Relaxed structures from a DFT study of an adlayer of SiCl on Si-terminated CoSi2(111)

They can include metastable forms and reference structures, such as a clean host or a free molecule. Learned potentials proposed many of the starting structures, and made any amorphous part.

A slab (ClCo36Si73), relaxed in rev-vdW-DF2 with the first 54 atoms held:
110
Lattice="11.3475 0 0 -5.6737 9.8272 0 0 0 27.5" pbc="T T F"
Si 0 2.184 6
Si 3.783 2.184 6
Si 7.565 2.184 6
Si -1.891 5.46 6
Si 1.891 5.46 6
Si 5.674 5.46 6
Si -3.782 8.735 6
Si 0 8.735 6
Si 3.783 8.735 6
Co 1.891 1.092 6.772
Co 5.674 1.092 6.772
Co 9.456 1.092 6.772
Co 0 4.368 6.772
Co 3.783 4.368 6.772
Co 7.565 4.368 6.772
Co -1.891 7.643 6.772
Co 1.891 7.643 6.772
Co 5.674 7.643 6.772
Si 0 0 7.544
Si 3.783 0 7.544
Si 7.565 0 7.544
Si -1.891 3.276 7.544
Si 1.891 3.276 7.544
Si 5.674 3.276 7.544
Si -3.783 6.552 7.544
Si 0 6.552 7.544
Si 3.783 6.552 7.544
Si 1.891 1.092 9.088
Si 5.674 1.092 9.088
Si 9.456 1.092 9.088
Si 0 4.368 9.088
Si 3.783 4.368 9.088
Si 7.565 4.368 9.088
Si -1.891 7.643 9.088
Si 1.891 7.643 9.088
Si 5.674 7.643 9.088
Co 0 0 9.861
Co 3.783 0 9.861
Co 7.565 0 9.861
Co -1.891 3.276 9.861
Co 1.891 3.276 9.861
Co 5.674 3.276 9.861
Co -3.783 6.552 9.861
Co 0 6.552 9.861
Co 3.783 6.552 9.861
Si 0 2.184 10.633
Si 3.783 2.184 10.633
Si 7.565 2.184 10.633
Si -1.891 5.46 10.633
Si 1.891 5.46 10.633
Si 5.674 5.46 10.633
Si -3.782 8.735 10.633
Si 0 8.735 10.633
Si 3.783 8.735 10.633
Si 5.692 3.25 12.199
Si -1.878 3.268 12.176
Si 1.915 3.267 12.176
Si -3.751 6.548 12.199
Si 0.02 6.542 12.186
Si 3.791 6.546 12.198
Si -5.655 9.81 12.176
Si -1.869 9.814 12.188
Si 1.91 9.814 12.186
Co 0.017 2.174 12.885
Co 5.693 5.448 12.922
Co 0.02 8.724 12.936
Co 3.785 2.166 12.956
Co 7.596 2.165 12.955
Co -1.86 5.442 12.955
Co 1.897 5.442 12.958
Co -3.766 8.741 12.957
Co 3.801 8.739 12.958
Si 1.906 1.083 13.747
Si 5.688 1.079 13.713
Si 9.468 1.082 13.746
Si 0.014 4.362 13.746
Si 3.797 4.36 13.718
Si 7.58 4.359 13.717
Si -1.874 7.637 13.713
Si 1.902 7.637 13.716
Si 5.688 7.634 13.718
Si 0.008 2.179 15.058
Si 5.684 5.454 15.222
Si 3.771 2.162 15.267
Si 7.593 2.161 15.266
Si -1.858 5.446 15.266
Si 1.877 5.446 15.268
Si 0.011 8.729 15.257
Si -3.77 8.756 15.267
Si 3.787 8.754 15.268
Co 5.681 1.091 16.017
Co 3.82 4.379 16.027
Co 7.546 4.378 16.026
Co -1.887 7.638 16.017
Co 1.902 7.637 16.02
Co 5.683 7.605 16.027
Co 1.794 1.148 16.149
Co 9.566 1.147 16.146
Co 0.007 4.244 16.146
Si 3.78 0.001 16.706
Si 7.576 0.002 16.708
Si 5.678 3.27 16.691
Si 9.333 3.347 16.749
Si 2.028 3.351 16.749
Si -3.776 6.55 16.691
Si 0.004 6.54 16.708
Si 3.785 6.55 16.692
Si 5.677 9.671 16.75
Si 0.009 2.179 17.555
Cl 0.003 2.183 19.639

A slab (ClCo36Si73), relaxed in rev-vdW-DF2 with the first 54 atoms held:
110
Lattice="11.3475 0 0 -5.6737 9.8272 0 0 0 27.5" pbc="T T F"
Si 0 2.184 6
Si 3.783 2.184 6
Si 7.565 2.184 6
Si -1.891 5.46 6
Si 1.891 5.46 6
Si 5.674 5.46 6
Si -3.782 8.735 6
Si 0 8.735 6
Si 3.783 8.735 6
Co 1.891 1.092 6.772
Co 5.674 1.092 6.772
Co 9.456 1.092 6.772
Co 0 4.368 6.772
Co 3.783 4.368 6.772
Co 7.565 4.368 6.772
Co -1.891 7.643 6.772
Co 1.891 7.643 6.772
Co 5.674 7.643 6.772
Si 0 0 7.544
Si 3.783 0 7.544
Si 7.565 0 7.544
Si -1.891 3.276 7.544
Si 1.891 3.276 7.544
Si 5.674 3.276 7.544
Si -3.783 6.552 7.544
Si 0 6.552 7.544
Si 3.783 6.552 7.544
Si 1.891 1.092 9.088
Si 5.674 1.092 9.088
Si 9.456 1.092 9.088
Si 0 4.368 9.088
Si 3.783 4.368 9.088
Si 7.565 4.368 9.088
Si -1.891 7.643 9.088
Si 1.891 7.643 9.088
Si 5.674 7.643 9.088
Co 0 0 9.861
Co 3.783 0 9.861
Co 7.565 0 9.861
Co -1.891 3.276 9.861
Co 1.891 3.276 9.861
Co 5.674 3.276 9.861
Co -3.783 6.552 9.861
Co 0 6.552 9.861
Co 3.783 6.552 9.861
Si 0 2.184 10.633
Si 3.783 2.184 10.633
Si 7.565 2.184 10.633
Si -1.891 5.46 10.633
Si 1.891 5.46 10.633
Si 5.674 5.46 10.633
Si -3.782 8.735 10.633
Si 0 8.735 10.633
Si 3.783 8.735 10.633
Si -1.864 3.265 12.193
Si 1.918 3.265 12.191
Si 5.703 3.261 12.19
Si -3.757 6.537 12.178
Si 0.027 6.538 12.178
Si 3.81 6.534 12.194
Si -5.653 9.81 12.194
Si -1.864 9.808 12.193
Si 1.928 9.81 12.194
Co 0.026 2.171 12.934
Co 3.806 2.172 12.94
Co 7.589 2.17 12.936
Co -1.869 5.444 12.949
Co 1.914 5.448 12.948
Co 5.699 5.445 12.949
Co -3.772 8.722 12.936
Co 0.04 8.725 12.936
Co 3.808 8.714 12.949
Si 1.908 1.079 13.71
Si 5.695 1.081 13.711
Si 9.476 1.079 13.712
Si 0.015 4.359 13.707
Si 3.801 4.356 13.709
Si 7.589 4.359 13.711
Si -1.871 7.635 13.671
Si 1.909 7.627 13.732
Si 5.695 7.625 13.731
Si 0.02 2.177 15.247
Si 3.804 2.188 15.249
Si 7.59 2.177 15.249
Si 1.924 5.447 15.258
Si 5.683 5.445 15.257
Si -1.87 5.508 15.267
Si -3.776 8.727 15.251
Si 0.034 8.726 15.251
Si 3.803 8.705 15.265
Co 1.9 1.087 16.017
Co 5.703 1.088 16.019
Co 9.477 1.069 16.017
Co 0.009 4.37 16.003
Co 3.802 4.361 16.02
Co 7.593 4.37 16.008
Co -1.873 7.734 15.978
Co 1.892 7.626 16.054
Co 5.712 7.624 16.053
Si -1.876 3.251 16.647
Si 3.798 0.055 16.663
Si 1.894 3.271 16.682
Si 5.697 3.271 16.68
Si 3.796 6.55 16.704
Si -5.662 9.826 16.702
Si 1.909 9.825 16.697
Si 0.038 6.516 16.8
Si 7.559 6.515 16.803
Si -1.875 7.036 18.154
Cl -1.872 8.372 19.767

A slab (Cl4Co36Si76), relaxed in rev-vdW-DF2 with the first 54 atoms held:
116
Lattice="11.3475 0 0 -5.6737 9.8272 0 0 0 27.5" pbc="T T F"
Si 0 2.184 6
Si 3.783 2.184 6
Si 7.565 2.184 6
Si -1.891 5.46 6
Si 1.891 5.46 6
Si 5.674 5.46 6
Si -3.782 8.735 6
Si 0 8.735 6
Si 3.783 8.735 6
Co 1.891 1.092 6.772
Co 5.674 1.092 6.772
Co 9.456 1.092 6.772
Co 0 4.368 6.772
Co 3.783 4.368 6.772
Co 7.565 4.368 6.772
Co -1.891 7.643 6.772
Co 1.891 7.643 6.772
Co 5.674 7.643 6.772
Si 0 0 7.544
Si 3.783 0 7.544
Si 7.565 0 7.544
Si -1.891 3.276 7.544
Si 1.891 3.276 7.544
Si 5.674 3.276 7.544
Si -3.783 6.552 7.544
Si 0 6.552 7.544
Si 3.783 6.552 7.544
Si 1.891 1.092 9.088
Si 5.674 1.092 9.088
Si 9.456 1.092 9.088
Si 0 4.368 9.088
Si 3.783 4.368 9.088
Si 7.565 4.368 9.088
Si -1.891 7.643 9.088
Si 1.891 7.643 9.088
Si 5.674 7.643 9.088
Co 0 0 9.861
Co 3.783 0 9.861
Co 7.565 0 9.861
Co -1.891 3.276 9.861
Co 1.891 3.276 9.861
Co 5.674 3.276 9.861
Co -3.783 6.552 9.861
Co 0 6.552 9.861
Co 3.783 6.552 9.861
Si 0 2.184 10.633
Si 3.783 2.184 10.633
Si 7.565 2.184 10.633
Si -1.891 5.46 10.633
Si 1.891 5.46 10.633
Si 5.674 5.46 10.633
Si -3.782 8.735 10.633
Si 0 8.735 10.633
Si 3.783 8.735 10.633
Si 3.795 0.001 12.18
Si -1.869 3.268 12.186
Si 1.897 3.272 12.186
Si 5.679 3.265 12.18
Si 0.018 6.537 12.186
Si 3.796 6.541 12.179
Si -3.782 6.551 12.192
Si -5.658 9.821 12.179
Si 1.909 9.817 12.177
Co 7.584 2.176 12.93
Co -1.885 5.456 12.929
Co 0.016 8.723 12.93
Co 0.016 2.176 12.958
Co 3.78 2.185 12.956
Co 5.679 5.44 12.952
Co 1.906 5.45 12.958
Co -3.763 8.741 12.952
Co 3.795 8.728 12.952
Si 1.894 1.09 13.741
Si 5.681 1.088 13.656
Si 9.467 1.085 13.721
Si 0.004 4.366 13.715
Si 3.785 4.366 13.741
Si 7.571 4.362 13.71
Si -1.883 7.641 13.71
Si 1.903 7.637 13.721
Si 5.689 7.635 13.691
Si 7.579 2.193 15.213
Si -1.907 5.469 15.227
Si -0.001 8.719 15.213
Si 3.785 8.734 15.248
Si -0.035 2.165 15.26
Si 3.765 2.194 15.257
Si 5.666 5.424 15.26
Si 1.89 5.5 15.26
Si -3.755 8.76 15.26
Co 5.679 1.089 15.923
Co -0.018 4.379 16.021
Co 7.553 4.358 16.034
Co 5.703 7.626 15.971
Co -1.889 7.658 16.034
Co 1.836 1.112 16.116
Co 9.427 1.12 16.096
Co 3.738 4.406 16.117
Co 1.852 7.655 16.096
Si 7.474 0.053 16.692
Si -1.905 3.324 16.675
Si 1.792 3.333 16.742
Si -3.775 6.547 16.652
Si -0.048 6.539 16.675
Si 5.727 3.228 16.752
Si 3.846 6.573 16.758
Si -1.823 9.805 16.752
Si 5.687 9.762 16.758
Si 9.486 0.264 18.216
Si 2.665 1.458 18.216
Si 3.853 3.515 18.216
Si 2.623 8.032 18.216
Cl 1.816 0.921 20.023
Cl 9.397 1.352 19.973
Cl 3.894 4.519 20.023
Cl 1.636 7.566 19.973

A slab (Cl4Co36Si76), relaxed in rev-vdW-DF2 with the first 54 atoms held:
116
Lattice="11.3475 0 0 -5.6737 9.8272 0 0 0 27.5" pbc="T T F"
Si 0 2.184 6
Si 3.783 2.184 6
Si 7.565 2.184 6
Si -1.891 5.46 6
Si 1.891 5.46 6
Si 5.674 5.46 6
Si -3.782 8.735 6
Si 0 8.735 6
Si 3.783 8.735 6
Co 1.891 1.092 6.772
Co 5.674 1.092 6.772
Co 9.456 1.092 6.772
Co 0 4.368 6.772
Co 3.783 4.368 6.772
Co 7.565 4.368 6.772
Co -1.891 7.643 6.772
Co 1.891 7.643 6.772
Co 5.674 7.643 6.772
Si 0 0 7.544
Si 3.783 0 7.544
Si 7.565 0 7.544
Si -1.891 3.276 7.544
Si 1.891 3.276 7.544
Si 5.674 3.276 7.544
Si -3.783 6.552 7.544
Si 0 6.552 7.544
Si 3.783 6.552 7.544
Si 1.891 1.092 9.088
Si 5.674 1.092 9.088
Si 9.456 1.092 9.088
Si 0 4.368 9.088
Si 3.783 4.368 9.088
Si 7.565 4.368 9.088
Si -1.891 7.643 9.088
Si 1.891 7.643 9.088
Si 5.674 7.643 9.088
Co 0 0 9.861
Co 3.783 0 9.861
Co 7.565 0 9.861
Co -1.891 3.276 9.861
Co 1.891 3.276 9.861
Co 5.674 3.276 9.861
Co -3.783 6.552 9.861
Co 0 6.552 9.861
Co 3.783 6.552 9.861
Si 0 2.184 10.633
Si 3.783 2.184 10.633
Si 7.565 2.184 10.633
Si -1.891 5.46 10.633
Si 1.891 5.46 10.633
Si 5.674 5.46 10.633
Si -3.782 8.735 10.633
Si 0 8.735 10.633
Si 3.783 8.735 10.633
Si 0.015 0.01 12.189
Si 3.783 0.011 12.174
Si 7.551 0.008 12.187
Si 1.9 3.271 12.172
Si 5.665 3.269 12.174
Si 9.455 3.268 12.174
Si 3.781 6.534 12.189
Si 0.006 6.557 12.174
Si 7.555 6.557 12.174
Co -1.893 5.46 12.892
Co 3.783 8.735 12.91
Co 0.006 2.198 12.965
Co 3.783 2.183 12.969
Co 7.558 2.195 12.963
Co 1.882 5.447 12.965
Co 5.68 5.445 12.962
Co -3.767 8.737 12.962
Co -0.013 8.736 12.963
Si 1.894 1.098 13.731
Si 5.664 1.097 13.734
Si 9.452 1.09 13.709
Si -0.001 4.368 13.748
Si 3.779 4.362 13.731
Si 7.557 4.366 13.743
Si 1.891 7.648 13.709
Si 5.668 7.646 13.703
Si -1.894 7.651 13.743
Si -1.904 5.467 15.06
Si 7.555 2.193 15.25
Si 5.666 5.468 15.248
Si -3.794 8.737 15.248
Si 3.77 8.742 15.193
Si -0.018 2.195 15.251
Si 3.77 2.191 15.256
Si 1.872 5.47 15.251
Si -0.013 8.739 15.25
Co 9.441 1.069 16.032
Co 1.903 7.667 16.032
Co 5.636 7.665 16.025
Co 1.867 1.094 16.113
Co 5.667 1.095 16.117
Co 3.769 4.388 16.112
Co -0.114 4.433 16.17
Co 7.648 4.431 16.166
Co -1.905 7.539 16.166
Si 9.441 3.138 16.72
Si 1.779 3.341 16.744
Si 5.758 3.341 16.744
Si 0.11 6.633 16.72
Si 3.769 6.609 16.681
Si 7.428 6.631 16.715
Si -1.906 9.721 16.744
Si 1.918 9.811 16.683
Si 5.617 9.81 16.681
Si -1.906 5.466 17.556
Si 2.509 1.469 18.21
Si 5.016 1.472 18.213
Si 3.764 3.644 18.21
Cl -1.917 5.471 19.642
Cl 1.72 1.02 20.058
Cl 5.8 1.02 20.062
Cl 3.759 4.552 20.057

A slab (Cl4Co36Si76), relaxed in rev-vdW-DF2 with the first 54 atoms held:
116
Lattice="11.3475 0 0 -5.6737 9.8272 0 0 0 27.5" pbc="T T F"
Si 0 2.184 6
Si 3.783 2.184 6
Si 7.565 2.184 6
Si -1.891 5.46 6
Si 1.891 5.46 6
Si 5.674 5.46 6
Si -3.782 8.735 6
Si 0 8.735 6
Si 3.783 8.735 6
Co 1.891 1.092 6.772
Co 5.674 1.092 6.772
Co 9.456 1.092 6.772
Co 0 4.368 6.772
Co 3.783 4.368 6.772
Co 7.565 4.368 6.772
Co -1.891 7.643 6.772
Co 1.891 7.643 6.772
Co 5.674 7.643 6.772
Si 0 0 7.544
Si 3.783 0 7.544
Si 7.565 0 7.544
Si -1.891 3.276 7.544
Si 1.891 3.276 7.544
Si 5.674 3.276 7.544
Si -3.783 6.552 7.544
Si 0 6.552 7.544
Si 3.783 6.552 7.544
Si 1.891 1.092 9.088
Si 5.674 1.092 9.088
Si 9.456 1.092 9.088
Si 0 4.368 9.088
Si 3.783 4.368 9.088
Si 7.565 4.368 9.088
Si -1.891 7.643 9.088
Si 1.891 7.643 9.088
Si 5.674 7.643 9.088
Co 0 0 9.861
Co 3.783 0 9.861
Co 7.565 0 9.861
Co -1.891 3.276 9.861
Co 1.891 3.276 9.861
Co 5.674 3.276 9.861
Co -3.783 6.552 9.861
Co 0 6.552 9.861
Co 3.783 6.552 9.861
Si 0 2.184 10.633
Si 3.783 2.184 10.633
Si 7.565 2.184 10.633
Si -1.891 5.46 10.633
Si 1.891 5.46 10.633
Si 5.674 5.46 10.633
Si -3.782 8.735 10.633
Si 0 8.735 10.633
Si 3.783 8.735 10.633
Si 3.806 0.003 12.18
Si -1.874 3.263 12.185
Si 1.901 3.276 12.185
Si 5.686 3.26 12.183
Si -3.766 6.538 12.183
Si 0.031 6.548 12.193
Si 3.791 6.539 12.181
Si -5.659 9.819 12.174
Si 1.905 9.815 12.184
Co 7.575 2.17 12.937
Co 5.684 5.436 12.931
Co -1.867 5.452 12.93
Co -3.757 8.728 12.927
Co 0.008 2.175 12.953
Co 3.794 2.187 12.955
Co 1.907 5.454 12.979
Co 0.017 8.735 12.956
Co 3.793 8.727 12.95
Si 1.899 1.085 13.68
Si 5.676 1.092 13.723
Si 9.461 1.084 13.723
Si 0.017 4.36 13.73
Si 3.791 4.366 13.742
Si 7.582 4.36 13.697
Si -1.873 7.638 13.709
Si 1.9 7.64 13.745
Si 5.688 7.63 13.663
Si 7.575 2.197 15.217
Si -1.866 5.462 15.229
Si 5.706 5.451 15.214
Si -3.765 8.707 15.211
Si 3.798 8.73 15.244
Si -0.039 2.152 15.257
Si 3.765 2.193 15.255
Si 1.931 5.466 15.308
Si -0.021 8.764 15.26
Co 5.709 7.615 15.945
Co 1.857 1.069 15.959
Co 0.024 4.358 16.046
Co 7.593 4.368 16.014
Co -1.875 7.648 16.032
Co 5.694 1.127 16.084
Co 9.41 1.12 16.099
Co 3.827 4.407 16.117
Co 1.857 7.667 16.107
Si -3.761 6.549 16.65
Si 7.517 0.029 16.695
Si -1.877 3.323 16.675
Si 5.764 3.337 16.729
Si -0.025 6.53 16.683
Si -5.61 9.769 16.735
Si 1.83 3.22 16.777
Si 3.859 6.576 16.757
Si -1.977 9.789 16.757
Si 9.559 0.262 18.208
Si 4.884 1.453 18.195
Si 3.722 3.52 18.215
Si 2.692 8.027 18.236
Cl 5.786 0.955 19.987
Cl 9.611 1.331 19.977
Cl 3.782 4.503 20.032
Cl 1.758 7.519 20.008

A slab (Cl4Co36Si76), relaxed in rev-vdW-DF2 with the first 54 atoms held:
116
Lattice="11.3475 0 0 -5.6737 9.8272 0 0 0 27.5" pbc="T T F"
Si 0 2.184 6
Si 3.783 2.184 6
Si 7.565 2.184 6
Si -1.891 5.46 6
Si 1.891 5.46 6
Si 5.674 5.46 6
Si -3.782 8.735 6
Si 0 8.735 6
Si 3.783 8.735 6
Co 1.891 1.092 6.772
Co 5.674 1.092 6.772
Co 9.456 1.092 6.772
Co 0 4.368 6.772
Co 3.783 4.368 6.772
Co 7.565 4.368 6.772
Co -1.891 7.643 6.772
Co 1.891 7.643 6.772
Co 5.674 7.643 6.772
Si 0 0 7.544
Si 3.783 0 7.544
Si 7.565 0 7.544
Si -1.891 3.276 7.544
Si 1.891 3.276 7.544
Si 5.674 3.276 7.544
Si -3.783 6.552 7.544
Si 0 6.552 7.544
Si 3.783 6.552 7.544
Si 1.891 1.092 9.088
Si 5.674 1.092 9.088
Si 9.456 1.092 9.088
Si 0 4.368 9.088
Si 3.783 4.368 9.088
Si 7.565 4.368 9.088
Si -1.891 7.643 9.088
Si 1.891 7.643 9.088
Si 5.674 7.643 9.088
Co 0 0 9.861
Co 3.783 0 9.861
Co 7.565 0 9.861
Co -1.891 3.276 9.861
Co 1.891 3.276 9.861
Co 5.674 3.276 9.861
Co -3.783 6.552 9.861
Co 0 6.552 9.861
Co 3.783 6.552 9.861
Si 0 2.184 10.633
Si 3.783 2.184 10.633
Si 7.565 2.184 10.633
Si -1.891 5.46 10.633
Si 1.891 5.46 10.633
Si 5.674 5.46 10.633
Si -3.782 8.735 10.633
Si 0 8.735 10.633
Si 3.783 8.735 10.633
Si 0.009 0.008 12.167
Si 7.55 0.008 12.166
Si 1.885 3.279 12.183
Si 5.674 3.278 12.186
Si 9.455 3.275 12.181
Si 3.78 6.54 12.167
Si 0 6.553 12.181
Si 7.563 6.553 12.184
Si -1.893 9.825 12.186
Co -1.89 5.459 12.936
Co 3.779 8.738 12.877
Co -0.006 2.178 12.968
Co 3.779 2.185 12.962
Co 7.565 2.178 12.965
Co 1.894 5.468 12.968
Co 5.666 5.467 12.965
Co -3.792 8.738 12.966
Co 0.005 8.738 12.965
Si 1.888 1.096 13.734
Si 5.667 1.096 13.733
Si 9.45 1.094 13.722
Si -0.009 4.373 13.714
Si 3.778 4.368 13.734
Si 7.566 4.373 13.709
Si -1.895 7.64 13.709
Si 1.887 7.648 13.721
Si 5.664 7.649 13.718
Si 3.768 8.744 15.051
Si 3.767 2.192 15.239
Si -1.904 5.468 15.239
Si -0.001 8.719 15.25
Si -0.042 2.195 15.252
Si 7.579 2.193 15.25
Si 1.861 5.491 15.252
Si 5.673 5.492 15.251
Si -3.811 8.72 15.251
Co -0.027 4.384 16.039
Co 7.562 4.384 16.032
Co -1.907 7.638 16.033
Co 9.44 1.008 16.137
Co 1.887 1.107 16.12
Co 5.646 1.108 16.12
Co 3.768 4.363 16.119
Co 1.956 7.699 16.136
Co 5.576 7.699 16.133
Si 0.051 0.046 16.639
Si 7.485 0.046 16.638
Si 3.767 6.484 16.639
Si 1.79 3.334 16.733
Si 5.747 3.336 16.732
Si 9.441 3.275 16.702
Si -0.006 6.566 16.702
Si 7.542 6.565 16.699
Si -1.907 9.735 16.733
Si 3.77 8.744 17.585
Si 2.513 1.471 18.222
Si 5.015 1.473 18.221
Si 3.765 3.64 18.221
Cl 3.768 8.743 19.666
Cl 1.686 0.993 20.046
Cl 5.841 0.994 20.046
Cl 3.765 4.6 20.042

A slab (Cl6Co36Si78), relaxed in rev-vdW-DF2 with the first 54 atoms held:
120
Lattice="11.3475 0 0 -5.6737 9.8272 0 0 0 27.5" pbc="T T F"
Si 0 2.184 6
Si 3.783 2.184 6
Si 7.565 2.184 6
Si -1.891 5.46 6
Si 1.891 5.46 6
Si 5.674 5.46 6
Si -3.782 8.735 6
Si 0 8.735 6
Si 3.783 8.735 6
Co 1.891 1.092 6.772
Co 5.674 1.092 6.772
Co 9.456 1.092 6.772
Co 0 4.368 6.772
Co 3.783 4.368 6.772
Co 7.565 4.368 6.772
Co -1.891 7.643 6.772
Co 1.891 7.643 6.772
Co 5.674 7.643 6.772
Si 0 0 7.544
Si 3.783 0 7.544
Si 7.565 0 7.544
Si -1.891 3.276 7.544
Si 1.891 3.276 7.544
Si 5.674 3.276 7.544
Si -3.783 6.552 7.544
Si 0 6.552 7.544
Si 3.783 6.552 7.544
Si 1.891 1.092 9.088
Si 5.674 1.092 9.088
Si 9.456 1.092 9.088
Si 0 4.368 9.088
Si 3.783 4.368 9.088
Si 7.565 4.368 9.088
Si -1.891 7.643 9.088
Si 1.891 7.643 9.088
Si 5.674 7.643 9.088
Co 0 0 9.861
Co 3.783 0 9.861
Co 7.565 0 9.861
Co -1.891 3.276 9.861
Co 1.891 3.276 9.861
Co 5.674 3.276 9.861
Co -3.783 6.552 9.861
Co 0 6.552 9.861
Co 3.783 6.552 9.861
Si 0 2.184 10.633
Si 3.783 2.184 10.633
Si 7.565 2.184 10.633
Si -1.891 5.46 10.633
Si 1.891 5.46 10.633
Si 5.674 5.46 10.633
Si -3.782 8.735 10.633
Si 0 8.735 10.633
Si 3.783 8.735 10.633
Si 3.783 0.006 12.18
Si 7.566 0 12.172
Si 1.895 3.274 12.178
Si 5.669 3.272 12.18
Si 9.456 3.268 12.182
Si 0.007 6.556 12.182
Si 3.784 6.553 12.174
Si 7.561 6.554 12.182
Si -5.674 9.826 12.174
Co -1.89 5.459 12.92
Co 5.669 5.46 12.949
Co -3.785 8.74 12.949
Co 0.001 2.176 12.951
Co 3.784 2.184 12.977
Co 7.562 2.176 12.953
Co 1.899 5.463 12.951
Co 0.005 8.742 12.953
Co 3.782 8.736 12.957
Si 1.888 1.092 13.729
Si 5.673 1.093 13.736
Si 9.453 1.091 13.723
Si -0.004 4.37 13.705
Si 3.781 4.371 13.729
Si 7.565 4.37 13.705
Si -1.893 7.642 13.705
Si 1.891 7.648 13.723
Si 5.668 7.647 13.717
Si -0.027 2.204 15.229
Si 7.566 2.203 15.231
Si -1.902 5.467 15.204
Si 1.861 5.474 15.229
Si 5.679 5.474 15.227
Si -3.792 8.725 15.228
Si -0.015 8.726 15.231
Si 3.769 8.744 15.228
Si 3.769 2.192 15.254
Co -0.024 4.382 16.03
Co 7.562 4.383 16.03
Co -1.905 7.639 16.03
Co 1.869 1.094 16.115
Co 5.667 1.097 16.125
Co 9.442 1.114 16.114
Co 3.77 4.388 16.115
Co 1.866 7.646 16.114
Co 5.669 7.647 16.108
Si 0.02 0.029 16.677
Si 7.517 0.029 16.681
Si -1.905 3.334 16.681
Si 1.793 3.333 16.725
Si 5.747 3.336 16.729
Si -3.754 6.536 16.678
Si -0.057 6.535 16.681
Si 3.768 6.521 16.677
Si -1.906 9.736 16.729
Si 9.442 0.367 18.218
Si 2.512 1.474 18.207
Si 5.011 1.476 18.212
Si 3.764 3.641 18.206
Si 2.513 8.02 18.218
Si 5.026 8.019 18.215
Cl 1.77 1.046 20.078
Cl 5.751 1.05 20.084
Cl 9.444 1.277 20.064
Cl 3.764 4.498 20.077
Cl 1.727 7.564 20.064
Cl 5.819 7.562 20.059

A slab (Cl6Co36Si78), relaxed in rev-vdW-DF2 with the first 54 atoms held:
120
Lattice="11.3475 0 0 -5.6737 9.8272 0 0 0 27.5" pbc="T T F"
Si 0 2.184 6
Si 3.783 2.184 6
Si 7.565 2.184 6
Si -1.891 5.46 6
Si 1.891 5.46 6
Si 5.674 5.46 6
Si -3.782 8.735 6
Si 0 8.735 6
Si 3.783 8.735 6
Co 1.891 1.092 6.772
Co 5.674 1.092 6.772
Co 9.456 1.092 6.772
Co 0 4.368 6.772
Co 3.783 4.368 6.772
Co 7.565 4.368 6.772
Co -1.891 7.643 6.772
Co 1.891 7.643 6.772
Co 5.674 7.643 6.772
Si 0 0 7.544
Si 3.783 0 7.544
Si 7.565 0 7.544
Si -1.891 3.276 7.544
Si 1.891 3.276 7.544
Si 5.674 3.276 7.544
Si -3.783 6.552 7.544
Si 0 6.552 7.544
Si 3.783 6.552 7.544
Si 1.891 1.092 9.088
Si 5.674 1.092 9.088
Si 9.456 1.092 9.088
Si 0 4.368 9.088
Si 3.783 4.368 9.088
Si 7.565 4.368 9.088
Si -1.891 7.643 9.088
Si 1.891 7.643 9.088
Si 5.674 7.643 9.088
Co 0 0 9.861
Co 3.783 0 9.861
Co 7.565 0 9.861
Co -1.891 3.276 9.861
Co 1.891 3.276 9.861
Co 5.674 3.276 9.861
Co -3.783 6.552 9.861
Co 0 6.552 9.861
Co 3.783 6.552 9.861
Si 0 2.184 10.633
Si 3.783 2.184 10.633
Si 7.565 2.184 10.633
Si -1.891 5.46 10.633
Si 1.891 5.46 10.633
Si 5.674 5.46 10.633
Si -3.782 8.735 10.633
Si 0 8.735 10.633
Si 3.783 8.735 10.633
Si 3.792 0 12.177
Si 7.563 0.001 12.179
Si -1.882 3.275 12.177
Si 1.89 3.277 12.179
Si 5.679 3.267 12.177
Si 0.005 6.543 12.177
Si -3.784 6.552 12.179
Si 3.792 6.551 12.177
Si -5.669 9.819 12.177
Co 0.005 2.171 12.949
Co 7.578 2.186 12.948
Co 5.679 5.447 12.948
Co 1.905 5.462 12.948
Co -3.769 8.737 12.948
Co 0.005 8.723 12.948
Co 3.775 2.188 12.953
Co -1.898 5.464 12.953
Co 3.775 8.739 12.953
Si 1.888 1.091 13.73
Si 5.675 1.091 13.675
Si 9.455 1.095 13.73
Si 0.001 4.367 13.675
Si 3.782 4.371 13.73
Si 7.561 4.367 13.731
Si -1.892 7.647 13.73
Si 1.887 7.642 13.73
Si 5.675 7.642 13.675
Si -0.031 2.152 15.242
Si 3.761 2.196 15.249
Si 7.577 2.226 15.242
Si 5.643 5.428 15.241
Si -1.913 5.472 15.249
Si 1.904 5.501 15.241
Si -0.03 8.704 15.241
Si 3.761 8.748 15.249
Si -3.771 8.777 15.241
Co 5.676 1.09 15.944
Co 0.003 4.366 15.945
Co 5.676 7.641 15.944
Co 1.831 1.102 16.112
Co 9.416 1.139 16.112
Co 3.744 4.415 16.111
Co 7.504 4.378 16.113
Co -1.93 7.691 16.11
Co 1.831 7.653 16.111
Si 7.47 0.053 16.708
Si 1.798 3.33 16.708
Si 7.471 6.606 16.708
Si 3.837 0.031 16.758
Si 5.674 3.212 16.758
Si -1.837 3.307 16.758
Si 0.001 6.489 16.758
Si 3.838 6.582 16.758
Si 5.674 9.764 16.758
Si 9.484 0.261 18.227
Si 2.622 1.481 18.226
Si 3.812 3.539 18.226
Si 8.299 4.758 18.227
Si -1.862 6.818 18.224
Si 2.622 8.03 18.224
Cl 1.687 1.054 20.017
Cl 9.386 1.284 20.02
Cl 7.37 4.328 20.021
Cl 3.726 4.557 20.021
Cl 1.696 7.594 20.019
Cl -1.954 7.84 20.017
